Relaxed structures from a DFT study of these cases:
- solid Hf(C7H7)(C5H4Me) (C7H7 has SMILES C1=CC=C[CH-]C=C1); molecular crystal, 4 formula units per primitive cell, hypothetical packing copied from the Zr analogue
- gaseous Hf(C7H7)(C5H4Me) (C7H7 has SMILES C1=CC=C[CH-]C=C1); 4 formula units per primitive cell, hypothetical packing copied from the Zr analogue

They can include metastable forms, forms that only their symmetry keeps from distorting, and reference structures, such as a clean host or a free molecule. Many lattices were held, and may come from another functional.

The crystal (HfC13H14), relaxed in rev-vdW-DF2 with the lattice free:
{"group": "P2_1/c", "cell": {"a": 12.329, "b": 8.129, "c": 11.372, "beta": 114.16}, "sites": [["C", "4e", 0.0892, 0.21, 0.3099], ["C", "4e", 0.1152, 0.6805, 0.0226], ["C", "4e", 0.1244, 0.0938, 0.237], ["C", "4e", 0.163, 0.202, 0.9242], ["C", "4e", 0.1786, 0.5795, 0.1324], ["C", "4e", 0.2005, 0.7331, 0.4911], ["C", "4e", 0.2417, 0.0373, 0.2601], ["C", "4e", 0.2899, 0.2076, 0.9937], ["C", "4e", 0.3032, 0.604, 0.1701], ["C", "4e", 0.3162, 0.7197, 0.0821], ["C", "4e", 0.353, 0.0832, 0.3621], ["C", "4e", 0.3744, 0.1965, 0.4664], ["C", "4e", 0.4011, 0.5274, 0.2844], ["H", "4e", 0.0064, 0.7235, 0.2188], ["H", "4e", 0.0189, 0.6891, 0.9711], ["H", "4e", 0.0518, 0.0292, 0.1607], ["H", "4e", 0.1162, 0.1326, 0.9715], ["H", "4e", 0.1397, 0.0034, 0.6803], ["H", "4e", 0.1819, 0.6455, 0.4127], ["H", "4e", 0.2458, 0.5634, 0.6986], ["H", "4e", 0.3246, 0.1421, 0.0856], ["H", "4e", 0.3867, 0.1053, 0.7912], ["H", "4e", 0.4007, 0.7356, 0.585], ["H", "4e", 0.4055, 0.5831, 0.3749], ["H", "4e", 0.4305, 0.0134, 0.367], ["H", "4e", 0.4658, 0.2016, 0.5391], ["H", "4e", 0.488, 0.5454, 0.2803], ["Hf", "4e", 0.2216, 0.025, 0.453]]}

A free molecule (13 C, 14 H and 1 Hf atoms), relaxed in rev-vdW-DF2:
28
pbc="F F F"
H 1.32 3.258 2.009
H 0.677 1.745 2.685
H 2.178 1.727 1.728
H 2.471 -1.689 -1.06
H 0.789 -2.023 -2.707
H 2.212 -1.408 1.286
H -1.566 -2.147 -2.415
H 0.209 -1.383 2.564
H -2.822 -1.979 -0.405
H -2.033 -1.634 1.811
H -2.418 1.723 -1.307
H -0.135 1.695 -2.762
H -1.735 1.953 1.304
H 1.947 1.908 -1.044
C 1.18 2.182 1.809
C 1.457 -1.822 -0.679
C 0.442 -2.023 -1.673
C 1.301 -1.653 0.738
C -0.979 -2.098 -1.496
C 0.092 -1.638 1.509
C -1.738 -1.996 -0.283
C -1.262 -1.789 1.054
C -1.406 1.794 -0.914
C -0.204 1.78 -1.68
C -1.044 1.913 0.462
C 0.893 1.89 -0.773
C 0.379 1.978 0.557
Hf -0.206 -0.264 -0.318

A free molecule (13 C, 14 H and 1 Hf atoms), relaxed in rev-vdW-DF2:
28
pbc="F F F"
H -2.311 1.161 -3.117
H -2.836 0.641 -1.501
H -1.854 2.114 -1.688
H 0.779 -2.676 2.099
H -1.507 -2.04 1.96
H 2.711 -1.3 1.959
H -2.425 0.132 1.655
H 2.836 1.053 1.653
H -1.284 2.201 1.407
H 1.058 2.611 1.405
H 1.078 -2.548 -1.69
H 2.57 -0.304 -1.955
H -1.528 -1.817 -1.698
H 0.878 1.802 -2.123
C -2.002 1.089 -2.061
C 0.59 -1.603 2.061
C -0.789 -1.219 1.978
C 1.756 -0.771 1.977
C -1.343 0.093 1.795
C 1.832 0.649 1.793
C -0.655 1.342 1.645
C 0.76 1.589 1.642
C 0.699 -1.533 -1.785
C 1.484 -0.352 -1.924
C -0.675 -1.146 -1.788
C 0.59 0.757 -2.011
C -0.75 0.272 -1.932
Hf 0.338 -0.196 0.243

A free molecule (13 C, 14 H and 1 Hf atoms), relaxed in rev-vdW-DF2:
28
pbc="F F F"
H 0.923 -2.203 3.272
H 0.052 -2.735 1.816
H 1.742 -2.189 1.695
H 2.205 -1.276 -1.54
H 2.426 1.06 -1.917
H 0.218 -2.56 -1.317
H 0.713 2.688 -2.173
H -2.041 -1.826 -1.426
H -1.643 2.382 -2.107
H -2.869 0.374 -1.778
H -1.942 1.903 1.767
H 0.629 2.74 1.616
H -1.923 -0.789 2.05
H 2.223 0.56 1.806
C 0.781 -2.003 2.196
C 1.274 -0.74 -1.733
C 1.408 0.67 -1.96
C 0.075 -1.515 -1.598
C 0.374 1.653 -2.112
C -1.289 -1.072 -1.662
C -1.048 1.469 -2.073
C -1.789 0.255 -1.876
C -1.058 1.271 1.814
C 0.294 1.711 1.735
C -1.047 -0.149 1.961
C 1.134 0.561 1.833
C 0.31 -0.596 1.979
Hf -0.131 0.353 -0.267
